Relaxed structures from a DFT study of a recoiling Ge atom in SiGe (F-43m); bonded to 4 Si, 144-atom cell at 0 K, 3° from pointing at a bonded neighbour, on a line that passes 0.1 Å from the Si atom 2.4 Å ahead

They can include metastable forms, forms that only their symmetry keeps from distorting, and reference structures, such as a clean host or a free molecule. Many lattices were held, and may come from another functional. Learned potentials proposed many of the starting structures, and made any amorphous part.

A supercell after a recoil (72 Ge and 72 Si atoms), relaxed in r2SCAN:
144
Lattice="11.1062 -8.3296 -8.3296 11.1062 -8.3296 8.3296 -11.1062 -8.3296 8.3296" pbc="T T T"
Si 8.281 -8.362 -5.598
Ge 6.867 -9.737 -4.217
Ge 12.445 -9.741 -4.188
Ge 9.6 -12.455 -4.128
Ge 15.203 -12.44 -4.109
Si 5.494 -8.355 -2.813
Si 11.071 -8.334 -2.825
Si 8.209 -11.062 -2.735
Ge 13.893 -10.916 -2.584
Ge 4.117 -9.781 -1.452
Ge 4.134 -4.208 -1.459
Ge 6.87 -12.547 -1.408
Ge 12.443 -12.523 -1.413
Ge 9.709 -9.739 -1.412
Ge 6.895 -6.982 -1.422
Si 2.734 -13.931 -0.054
Si 2.796 -2.725 -0.127
Si 8.282 -13.926 -0.03
Si 13.827 -13.923 -0.027
Si 11.069 -11.156 -0.01
Si 5.496 -11.142 -0.027
Si 2.736 -8.381 -0.05
Si 8.293 -8.367 -0.035
Si 5.507 -5.581 -0.034
Ge 12.704 -9.764 1.091
Ge 1.343 -15.305 1.342
Ge 18.002 -15.311 1.34
Ge -1.442 -12.548 1.335
Ge 4.114 -12.546 1.347
Ge 1.355 -9.787 1.317
Ge -1.532 -7.079 1.257
Ge 4.122 -6.983 1.348
Ge 1.42 -4.126 1.27
Ge -1.45 -1.411 1.321
Ge 6.895 -15.32 1.35
Ge 12.449 -15.32 1.356
Ge 9.664 -12.536 1.353
Ge 15.222 -12.526 1.359
Ge 6.895 -9.753 1.351
Si 11.201 -8.439 2.589
Si 2.723 -16.688 2.741
Si 13.84 -16.716 2.731
Si -0.055 -13.926 2.728
Si 5.508 -13.937 2.736
Si 11.05 -13.932 2.735
Si 16.613 -13.926 2.724
Si -2.821 -11.161 2.721
Si 2.724 -11.16 2.735
Si 13.805 -11.159 2.716
Si 8.283 -11.146 2.739
Si -0.047 -8.425 2.727
Si -2.869 -5.594 2.738
Si -0.066 -5.609 2.718
Si -0.042 -2.766 2.728
Si 8.21 -16.722 2.798
Si 5.507 -8.364 2.751
Si 2.775 -5.555 2.776
Ge 12.453 -18.122 4.106
Ge -1.444 -15.309 4.121
Ge 4.114 -15.301 4.138
Ge 9.664 -15.329 4.113
Ge 15.22 -15.312 4.114
Ge -4.205 -12.544 4.119
Ge 1.333 -12.539 4.117
Ge 6.9 -12.543 4.119
Ge 12.438 -12.539 4.122
Ge -1.453 -9.782 4.141
Ge 4.135 -9.791 4.122
Ge 9.732 -9.743 4.05
Ge 6.901 -6.962 4.124
Ge 1.418 -7.065 4.2
Ge -4.22 -7.009 4.151
Ge 6.753 -18.047 4.256
Si 8.223 -19.48 5.513
Si 13.849 -19.52 5.472
Si 11.052 -16.727 5.49
Si -2.822 -13.925 5.513
Si 2.692 -13.943 5.502
Si 8.283 -13.944 5.5
Si 13.829 -13.922 5.5
Si -0.05 -11.169 5.516
Si 5.51 -11.178 5.521
Si -5.594 -11.142 5.483
Si 11.057 -11.143 5.493
Si -2.825 -8.387 5.526
Si 8.315 -8.366 5.469
Si -5.604 -5.595 5.507
Si 5.499 -5.564 5.523
Si 2.795 -8.459 5.603
Si -0.045 -5.604 5.56
Si 5.255 -16.696 5.737
Ge 12.454 -20.886 6.87
Ge 6.754 -20.739 6.948
Ge 9.663 -18.118 6.874
Ge 1.594 -15.564 6.904
Ge 6.849 -15.291 6.87
Ge 12.458 -15.344 6.876
Ge -1.378 -12.61 6.915
Ge 4.115 -12.573 6.894
Ge 9.653 -12.522 6.879
Ge -4.198 -9.797 6.905
Ge 1.317 -9.8 6.945
Ge 6.909 -9.756 6.861
Ge 12.424 -9.714 6.862
Ge -6.984 -7 6.888
Ge -1.448 -7.008 6.92
Ge 4.133 -6.97 6.925
Si 3.599 -17.484 7.515
Si 8.168 -16.792 8.203
Si 0.09 -14.066 8.218
Si 11.058 -13.933 8.239
Si 8.212 -22.193 8.271
Si 11.054 -19.5 8.265
Si 5.259 -19.258 8.292
Si 5.504 -13.944 8.319
Si -2.792 -11.192 8.292
Si 2.736 -11.189 8.296
Si 8.28 -11.136 8.274
Si -5.581 -8.379 8.28
Si -0.064 -8.385 8.328
Si 5.524 -8.38 8.281
Si 11.043 -8.333 8.277
Ge 4.109 -15.551 9.442
Ge 6.849 -18.126 9.702
Ge -1.369 -15.337 9.65
Ge 1.356 -12.61 9.658
Ge -4.206 -12.537 9.697
Ge 6.885 -12.511 9.654
Ge -1.471 -9.781 9.72
Ge 4.122 -9.773 9.659
Ge -6.971 -9.735 9.691
Si 2.793 -14.058 10.932
Si 5.507 -16.673 11.047
Si -2.792 -13.949 11.042
Si -0.042 -11.192 11.051
Si 5.501 -11.155 11.067
Si -5.607 -11.139 11.096
Ge 4.118 -18.096 12.42
Ge 1.357 -15.33 12.382
Ge 4.112 -12.608 12.383
Ge -1.46 -12.539 12.453
Si 2.737 -16.694 13.802
Si -0.042 -13.94 13.8
Ge -1.471 -15.269 15.215
